Relaxed structures: amorphous Ge18Te67.2Se14.8

A learned potential made each cell by melting and quenching, and set its density. DFT then relaxed only the atoms.

A cell of the glass (Ge14Se12Te53), relaxed in r2SCAN-D3:
79
Lattice="14.0851 0 0 0 14.0851 0 0 0 14.0851" pbc="T T T"
Te 8.571 4.092 0.236
Se 13.376 10.76 0.43
Te 13.25 1.851 0.457
Te 2.29 7.572 0.561
Ge 4.024 9.474 1.064
Te 9.187 0.707 1.175
Ge 10.323 7.389 1.282
Se 9.836 9.738 1.64
Ge 0.906 9.436 1.71
Te 7.569 12.612 1.713
Te 5.071 13.673 1.755
Te 6.325 3.838 1.873
Te 0.949 0.537 2.039
Se 2.587 11.085 2.085
Se 5.961 8.882 2.286
Ge 11.951 10.403 2.39
Te 2.618 2.698 2.655
Se 11.923 12.607 3.202
Se 11.745 2.549 3.268
Te 12.614 4.929 3.27
Te 10.217 6.215 3.63
Te 13.463 8.712 3.687
Te 4.136 5.494 3.8
Ge 5.098 7.986 4.282
Te 4.319 13.363 4.44
Te 7.644 2.983 4.538
Te 7.279 11.599 5.216
Te 3.361 1.762 5.291
Te 3.164 9.373 5.252
Ge 6.19 4.839 5.473
Te 1.892 5.526 5.508
Ge 11.179 12.267 5.456
Ge 11.412 2.145 5.605
Te 7.181 7.287 5.647
Te 9.614 10.207 5.8
Te 9.649 0.255 5.859
Te 0.742 13.803 6.043
Te 10.327 4.302 6.549
Te 13.148 11.795 7.053
Te 13.483 1.827 7.172
Te 2.734 7.501 7.339
Se 5.155 4.108 7.504
Te 12.861 5.254 7.485
Te 12.033 7.882 7.48
Te 3.831 11.829 7.742
Ge 6.486 11.921 7.698
Se 6.775 0.214 8.071
Te 5.767 6.078 8.992
Se 6.974 10.011 9.003
Te 2.147 3.394 9.174
Te 10.386 12.29 9.596
Te 10.392 7.53 9.72
Te 3.695 13.807 9.726
Te 10.101 1.453 9.821
Ge 9.257 9.909 9.808
Te 3.235 9.342 10.079
Ge 7.563 0.846 10.257
Te 7.903 4.809 10.264
Te 2.685 5.875 10.255
Te 13.675 3.257 10.584
Te 14.037 6.413 10.972
Te 0.226 9.264 11.003
Te 6.233 2.834 11.225
Te 13.877 13.047 11.2
Te 2.436 12.419 11.725
Te 10.781 3.307 11.771
Te 5.067 8.366 11.826
Se 7.037 13.227 11.837
Ge 9.205 12.284 11.931
Ge 0.331 1.345 12.249
Se 8.935 9.915 12.211
Te 2.898 1.326 12.74
Ge 12.201 9.23 12.746
Se 5.231 10.427 13.32
Te 10.882 13.439 13.554
Te 8.4 6.758 13.7
Te 2.313 3.927 13.826
Te 4.776 5.132 13.769
Te 12.501 6.858 13.964

A cell of the glass (Ge15Se12Te55), relaxed in r2SCAN-D3:
82
Lattice="14.2563 0 0 0 14.2563 0 0 0 14.2563" pbc="T T T"
Se 7.255 0.791 0.27
Te 10.147 9.1 0.341
Te 4.609 12.124 0.322
Te 10.677 13.02 0.637
Ge 1.518 3.17 0.839
Ge 3.159 14.214 0.892
Te 6.785 6.811 1.111
Te 1.695 8.903 1.154
Te 2.794 5.344 1.369
Te 0.858 13.137 1.368
Te 13.53 7.648 1.452
Ge 5.24 4.234 1.588
Te 11.677 0.737 2.371
Te 4.635 1.36 2.554
Te 9.366 7.823 2.668
Te 11.756 4.56 2.908
Te 0.576 2.395 3.159
Te 7.847 13.748 3.683
Te 4.177 8.118 3.888
Ge 0.626 12.892 3.931
Te 9.248 4.319 4.111
Te 6.842 10.33 4.102
Ge 2.775 1.772 4.33
Te 11.402 9 4.294
Te 12.396 13.529 4.515
Te 0.812 10.407 4.649
Te 3.658 10.765 4.69
Te 6.349 3.277 4.944
Te 0.755 6.482 4.92
Te 12.224 6.339 5.11
Te 8.93 11.774 5.284
Se 2.25 13.931 5.377
Te 6.476 7.897 5.496
Ge 7.242 0.922 5.804
Te 3.83 3.491 6.027
Te 12.595 3.189 6.366
Ge 9.986 3.301 6.418
Se 9.363 1.064 6.954
Te 9.718 8.898 7.081
Te 5.48 14.047 7.305
Te 12.74 11.47 7.373
Te 1.146 5.689 7.522
Te 8.848 5.098 7.926
Te 11.723 7.434 8.243
Te 2.601 11.737 8.219
Te 5.215 6.472 8.325
Te 2.802 7.849 8.261
Te 6.72 10.974 8.377
Te 13.867 9.321 8.472
Te 12.47 1.899 8.864
Te 2.49 1.668 9.237
Ge 7.338 13.548 9.292
Te 8.458 9.184 9.633
Te 11.384 12.559 9.652
Te 4.451 4.272 9.786
Te 4.375 10.244 9.78
Te 1.3 13.433 9.87
Te 0.292 2.86 10.352
Ge 9.25 4.493 10.444
Te 7.919 2.284 10.686
Se 11.565 4.771 11.027
Te 5.33 14.17 10.992
Te 11.59 10.368 11.261
Se 7.969 6.255 11.455
Se 0.635 6.793 11.832
Se 1.695 10.474 11.817
Ge 3.502 5.129 12.303
Se 4.276 7.532 12.332
Te 8.352 11.774 12.349
Se 11.235 6.572 12.65
Te 11.028 0.477 12.82
Ge 2.127 8.348 12.852
Te 13.696 11.042 12.919
Ge 8.8 1.818 13.077
Ge 6.422 13.279 13.138
Se 5.502 3.77 13.333
Se 2.514 1.586 13.514
Ge 7.459 5.153 13.503
Ge 13.403 6.171 13.557
Te 7.504 9.407 13.694
Te 13.443 3.585 13.979
Se 9.305 3.814 14.248

A cell of the glass (Ge14Se12Te54), relaxed in r2SCAN-D3:
80
Lattice="14.1489 0 0 0 14.1489 0 0 0 14.1489" pbc="T T T"
Te 0.099 12.006 0.138
Ge 9.321 0.589 0.159
Te 4.405 11.993 0.281
Te 4.41 9.284 0.629
Te 13.216 1.63 0.892
Te 13.639 7.969 1.199
Te 10.649 2.504 1.367
Te 13.35 5.181 1.394
Te 8.699 8.007 1.494
Te 2.215 12.851 1.704
Te 6.183 4.028 1.839
Ge 8.209 11.409 1.807
Te 4.615 1.767 1.851
Te 10.539 10.18 1.913
Te 2.269 3.292 1.99
Te 7.852 13.944 2.162
Te 3.786 5.523 2.938
Te 10.085 6.13 2.921
Te 13.944 0.578 3.352
Te 0.877 8.86 3.439
Te 12.107 12.619 3.386
Te 6.629 10.183 3.526
Ge 1.612 6.258 4.397
Te 5.481 12.582 4.393
Se 7.74 2.4 4.562
Te 13.581 4.846 4.746
Ge 13.486 10.737 4.651
Te 6.712 6.117 4.834
Se 10.375 7.728 4.917
Se 11.344 2.062 5.455
Te 1.548 11.806 5.498
Te 4.023 3.064 5.834
Se 9.22 12.949 5.766
Ge 9.193 1.222 5.994
Ge 6.674 3.787 6.368
Ge 6.997 12.672 6.519
Se 2.192 6.793 6.717
Te 12.075 9.948 6.702
Te 0.956 1.791 6.806
Te 4.367 9.466 6.804
Te 10.398 6.13 6.909
Ge 6.081 7.464 6.931
Te 13.175 6.213 7.189
Ge 3.477 4.901 7.54
Te 12.419 1.866 7.815
Se 7.946 8.692 7.824
Te 12.289 12.48 7.796
Ge 6.503 10.59 7.852
Te 6.261 0.594 8
Ge 0.736 12.106 7.959
Te 8.835 1.367 8.567
Se 5.32 5.965 8.643
Te 2.024 0.126 8.713
Te 0.83 9.913 9.464
Te 2.309 3.812 9.683
Se 8.958 4.581 9.789
Te 12.981 4.409 9.927
Te 11.074 8.356 10.017
Te 3.425 9.216 10.075
Se 6.162 11.295 10.126
Te 8.57 12.23 10.216
Te 4.912 3.183 10.611
Ge 9.36 6.611 11.019
Te 7.216 7.967 11.426
Te 12.072 2.253 11.553
Te 13.894 6.48 11.684
Ge 9.774 3.525 11.798
Te 0.812 12.938 11.776
Te 4.19 0.822 11.905
Te 4.142 5.662 12.131
Te 1.532 1.393 12.485
Te 11.386 9.487 12.5
Ge 9.491 11.334 12.484
Te 7.833 1.974 12.655
Te 2.694 8.446 12.742
Se 10.163 5.547 13.025
Se 10.829 13.183 13.317
Te 6.514 6.081 13.439
Te 1.175 4.925 13.521
Se 7.538 10.762 13.746

A cell of the glass (Ge15Se12Te55), relaxed in r2SCAN-D3:
82
Lattice="14.2563 0 0 0 14.2563 0 0 0 14.2563" pbc="T T T"
Te 6.973 9.72 0.217
Te 13.468 4.307 0.286
Te 9.147 12.972 0.299
Te 4.257 9.171 0.855
Te 5.083 5.795 1.039
Te 7.692 6.383 1.029
Ge 5.202 2.681 1.494
Te 11.822 6.996 1.454
Ge 8.329 0.779 1.61
Te 2.232 13.008 1.666
Te 1.274 1.287 1.893
Se 1.663 9.519 1.862
Te 9.948 8.962 2.022
Te 10.462 3.85 2.129
Se 6.155 0.52 2.632
Te 12.038 10.765 2.618
Te 10.188 1.359 3.321
Te 3.187 3.017 3.308
Ge 4.717 5.433 3.749
Te 0.672 11.921 3.723
Se 3.163 7.277 3.837
Te 5.024 11.114 3.886
Te 13.671 0.09 4.35
Te 13.566 4.118 4.289
Te 7.239 6.479 4.342
Te 7.4 9.893 4.295
Se 8.747 12.188 4.383
Te 13.981 8.297 4.666
Ge 6.17 1.967 4.755
Ge 10.891 11.292 4.893
Te 11.044 5.265 5.037
Te 3.972 0.428 5.366
Ge 1.741 7.012 5.7
Te 8.353 0.875 6.12
Se 10.372 9.316 6.156
Te 1.009 4.594 6.349
Te 12.334 12.838 6.363
Te 4.772 12.273 6.479
Ge 6.305 6.632 6.825
Ge 12.509 8.424 6.789
Te 1.071 0.805 7.163
Te 8.721 3.551 7.271
Se 4.63 4.968 7.331
Te 5.246 8.966 7.363
Te 11.738 6.066 7.589
Ge 2.756 8.305 7.581
Te 1.546 10.621 7.697
Te 13.098 2.159 8.123
Te 6.76 0.325 8.466
Te 8.21 6.374 8.715
Te 9.398 11.554 8.767
Te 13.604 9.501 8.896
Te 2.978 1.554 9.092
Te 7.258 2.86 9.567
Ge 4.209 5.716 9.577
Se 2.418 7.244 9.702
Te 7.388 10.229 9.996
Te 3.877 13.443 10.018
Te 9.43 14.053 9.953
Ge 12.925 1.314 10.553
Se 0.084 5 10.564
Te 12.062 13.171 10.672
Te 6.374 6.572 10.782
Te 1.445 12.337 11.076
Se 3.9 4.057 11.283
Se 11.214 2.678 11.508
Te 11.003 6.564 11.576
Ge 1.615 3.804 11.913
Ge 12.555 4.553 12.046
Te 0.764 1.319 12.132
Te 8.542 8.949 12.201
Te 6.393 1.208 12.487
Se 0.314 8.069 12.681
Te 3.272 10.628 12.698
Te 11.339 10.447 12.814
Ge 12.281 8.042 13.308
Te 13.688 11.978 13.494
Te 6.628 12.462 13.604
Te 3.925 1.284 13.86
Ge 1.048 9.973 13.907
Te 8.145 2.749 14.126
Se 1.678 4.807 14.054

A cell of the glass (Ge15Se12Te55), relaxed in r2SCAN-D3:
82
Lattice="14.2563 0 0 0 14.2563 0 0 0 14.2563" pbc="T T T"
Se 13.395 1.663 0.268
Te 5.676 9.326 0.439
Te 8.589 5.269 0.981
Se 2.287 13.64 1.163
Te 5.821 0.292 1.437
Te 13.203 6.354 1.361
Se 0.987 9.96 1.408
Te 10.156 9.213 1.602
Te 5.993 4.881 1.728
Te 8.567 0.73 1.775
Te 1.961 3.559 2.102
Te 12.582 12.96 2.054
Ge 5.418 7.383 2.261
Ge 0.803 12.125 2.334
Se 3.071 7.015 2.625
Te 4.554 10.984 2.559
Ge 11.275 7.273 2.903
Ge 2.561 9.265 3.051
Ge 14.084 4.703 3.18
Te 9.622 5.367 3.6
Se 12.366 3.115 3.657
Te 1.937 0.953 4.15
Te 8.51 11.591 4.091
Te 5.445 0.053 4.587
Te 6.545 7.862 4.622
Se 12.119 8.734 4.581
Ge 6.166 10.418 4.583
Te 12.2 13.576 4.71
Ge 13.668 1.497 4.814
Te 1.604 12.144 4.836
Se 0.604 5.89 5.111
Se 1.647 9.549 5.171
Te 3.448 4.263 5.782
Te 6.153 4.055 5.937
Te 9.029 2.248 5.954
Ge 13.046 7.131 6.053
Ge 7.294 0.325 6.357
Ge 2.389 1.919 6.567
Te 11.153 5.385 6.57
Te 4.992 11.479 6.69
Te 8.769 12.349 6.683
Te 14.153 2.317 7.232
Te 4.035 7.206 7.31
Te 11.93 10.917 7.314
Te 9.184 7.099 7.362
Te 10.917 1.03 7.577
Te 14.05 8.409 8.108
Te 3.248 0.272 8.467
Te 5.237 9.398 8.508
Te 1.329 12.425 8.457
Ge 6.155 3.602 8.57
Te 6.326 0.958 8.778
Te 1.773 6.538 8.758
Te 12.981 12.403 9.319
Te 3.835 3.762 9.824
Te 10.545 7.773 9.756
Te 12.121 4.033 9.939
Te 7.956 4.952 9.897
Te 9.696 10.461 9.981
Te 10.567 1.627 10.211
Se 8.959 13.346 10.331
Te 0.455 2.329 10.795
Te 2.015 9.354 10.98
Te 4.535 5.832 11.473
Te 12.462 9.403 11.897
Te 5.476 11.586 12.124
Se 6.707 8.492 12.175
Se 2.345 1.269 12.322
Te 6.725 4.375 12.316
Ge 8.556 9.947 12.31
Te 2.411 11.662 12.464
Ge 8.394 13.82 12.528
Te 11.905 4.821 12.552
Te 0.44 7.823 12.622
Te 5.758 0.074 12.667
Se 14.006 12.516 12.835
Ge 14.034 3.406 13.045
Te 10.379 8.109 13.29
Te 9.294 1.78 13.607
Ge 0.795 0.175 13.716
Te 1.694 4.92 14.005
Te 8.815 11.835 14.146

A cell of the glass (Ge14Se12Te54), relaxed in r2SCAN-D3:
80
Lattice="14.1489 0 0 0 14.1489 0 0 0 14.1489" pbc="T T T"
Te 12.509 13.654 0.011
Te 8.876 7.04 0.408
Te 9.68 10.509 0.543
Te 2.78 7.376 0.613
Te 11.688 2.893 0.897
Te 1.955 12.096 0.927
Te 8.433 0.467 1.411
Te 6.369 5.188 1.547
Te 11.276 5.519 1.604
Te 4.801 1.255 1.794
Ge 4.157 3.795 1.922
Te 12.088 10.705 2.043
Te 1.009 0.286 2.272
Te 7.501 11.066 2.311
Te 0.381 3.544 2.637
Te 3.775 8.858 2.817
Te 1.495 10.32 3.044
Se 11.918 8.601 3.522
Se 4.786 0.152 4.021
Te 2.776 4.475 4.005
Te 13.01 5.214 4.31
Se 8.621 12.217 4.288
Te 8.461 3.561 4.409
Te 9.588 6.072 4.572
Te 2.24 0.006 4.698
Te 12.042 1.337 4.822
Te 5.322 5.753 4.905
Te 7.132 8.301 5.037
Ge 11.258 9.634 5.615
Te 5.071 10.135 5.634
Ge 8.852 10.234 5.665
Te 13.245 11.291 5.848
Te 1.055 7.843 5.851
Ge 10.071 2.415 6.12
Se 5.974 2.673 6.706
Te 0.441 5.237 6.665
Te 13.572 0.914 7.015
Ge 9.839 6.036 7.182
Te 9.126 0.337 7.336
Te 4.503 6.115 7.524
Te 11.836 7.741 7.575
Ge 4.258 8.718 7.68
Te 3.287 0.023 7.765
Te 3.672 2.742 7.82
Se 10.578 3.904 7.931
Te 1.782 9.347 8.043
Se 8.877 10.726 8.006
Te 12.615 12.71 8.13
Ge 7.01 1.382 8.424
Se 7.969 6.487 8.536
Ge 7.911 8.823 9.088
Te 5.575 13.484 9.214
Te 5.514 9.327 9.913
Ge 11.205 8.115 10.251
Te 7.609 3.039 10.38
Te 1.988 3.029 10.553
Te 2.149 11.779 10.644
Se 0.915 6.659 10.779
Te 12.04 2.179 10.9
Te 12.828 10.056 10.884
Se 11.272 5.798 10.982
Se 9.125 8.884 11.12
Te 13.045 13.832 11.424
Te 5.014 5.961 11.483
Te 7.271 11.92 11.756
Se 9.257 13.516 11.768
Ge 13.357 5.78 12.139
Ge 0.445 8.582 12.146
Ge 4.013 3.664 12.152
Te 6.025 1.951 12.289
Te 3.111 13.764 12.335
Te 14.064 3.181 12.572
Te 2.732 9.733 12.58
Te 5.162 12.387 13.569
Te 6.759 8.814 13.763
Ge 5.187 6.771 13.977
Ge 9.928 13.144 14.03
Te 9.083 2.65 14.051
Se 2.666 3.696 14.128
Te 13.26 7.442 14.147
